Relaxed point defects in ScPd15Cu4 (P4/mmm)

Each is one defect in a periodic cell, named by the atoms that it adds and removes. Nearby atoms may have rearranged, and its site needn't be the most stable one. Unless it was free, the lattice is the bulk crystal's, which may come from another functional.

One interstitial S atom (Cu20Pd75SSc5), relaxed in r2SCAN with the lattice free:
101
Lattice="7.7888 -3.8944 0 11.6832 3.8944 0 23.3663 7.7888 19.3207" pbc="T T T"
Sc 7.797 -3.89 0.004
Pd 5.845 -1.943 0.025
Pd 9.743 -1.938 0.025
Pd 13.638 -1.943 0.031
Sc 3.907 0.007 0.034
Sc 7.794 0.009 0.034
Sc 11.694 0 0.034
Sc 15.581 0.002 0.034
Pd 9.745 1.947 0.025
Pd 13.643 1.952 0.025
Pd 9.744 0.005 2.049
Pd 17.536 0.005 2.043
Pd 19.48 1.948 2.043
Pd 11.691 1.955 2.043
Pd 15.585 1.952 2.049
Pd 13.634 3.899 2.043
Pd 11.689 -1.944 2.051
Pd 5.851 0.003 2.051
Pd 13.637 0.007 2.051
Pd 7.799 1.953 2.051
Pd 13.638 -1.943 3.94
Pd 17.536 1.949 3.94
Pd 21.424 1.948 3.94
Pd 9.747 1.955 3.94
Pd 13.635 1.955 3.94
Cu 11.691 0.006 3.963
Cu 15.587 0.005 3.963
Cu 19.48 0.005 3.964
Cu 15.584 3.898 3.963
Cu 19.48 3.897 3.963
Pd 13.637 0.006 5.832
Pd 17.535 0.005 5.84
Pd 19.48 1.949 5.84
Pd 11.691 1.954 5.84
Pd 15.585 1.952 5.834
Pd 23.373 1.951 5.832
Pd 13.636 3.899 5.84
Pd 17.534 3.897 5.832
Pd 21.427 3.899 5.834
Pd 19.481 5.847 5.832
Cu 15.58 0.002 7.7
Cu 19.48 0.005 7.721
Pd 13.642 1.951 7.718
Pd 17.528 1.952 7.718
Pd 21.427 1.956 7.718
Pd 25.321 1.952 7.713
Cu 15.591 3.901 7.7
Cu 19.478 3.904 7.7
Cu 23.376 3.894 7.7
Pd 21.427 5.842 7.718
Pd 15.585 1.952 9.59
Pd 19.472 1.974 9.585
Pd 23.377 1.958 9.587
Pd 13.66 3.907 9.585
Pd 17.526 3.902 9.587
Pd 21.427 3.899 9.59
Pd 25.328 3.896 9.587
Pd 29.194 3.891 9.585
Pd 19.477 5.84 9.587
Pd 23.382 5.824 9.585
Cu 31.163 3.899 11.293
Pd 21.44 1.988 11.494
Pd 25.321 1.952 11.489
Cu 15.609 3.922 11.465
Cu 19.457 3.923 11.465
Cu 23.397 3.875 11.465
Cu 27.245 3.876 11.465
Pd 21.414 5.81 11.494
Pd 25.357 5.833 11.494
Pd 29.18 5.859 11.494
Pd 23.414 2.099 13.438
Pd 28.958 3.833 13.442
Pd 21.427 3.899 13.438
Pd 25.468 3.859 13.438
Pd 23.44 5.588 13.442
Pd 19.44 5.699 13.438
Pd 27.269 5.846 13.438
Pd 31.097 6.104 13.442
Pd 29.069 7.833 13.438
Pd 25.579 7.86 13.442
S 31.163 3.899 13.478
Cu 23.4 3.869 15.418
Cu 27.239 3.874 15.418
Pd 21.412 5.808 15.4
Pd 25.359 5.831 15.4
Pd 37.005 5.846 15.405
Pd 29.178 5.861 15.4
Pd 33.125 5.884 15.4
Cu 27.299 7.819 15.418
Cu 31.137 7.823 15.418
Cu 31.163 3.899 15.647
Pd 29.184 3.89 17.333
Pd 23.383 5.815 17.333
Pd 27.269 5.846 17.324
Pd 31.154 5.878 17.333
Pd 35.062 5.856 17.328
Pd 25.353 7.802 17.333
Pd 29.205 7.798 17.328
Pd 33.11 7.793 17.324
Pd 37.015 7.789 17.328
Pd 31.159 9.73 17.328
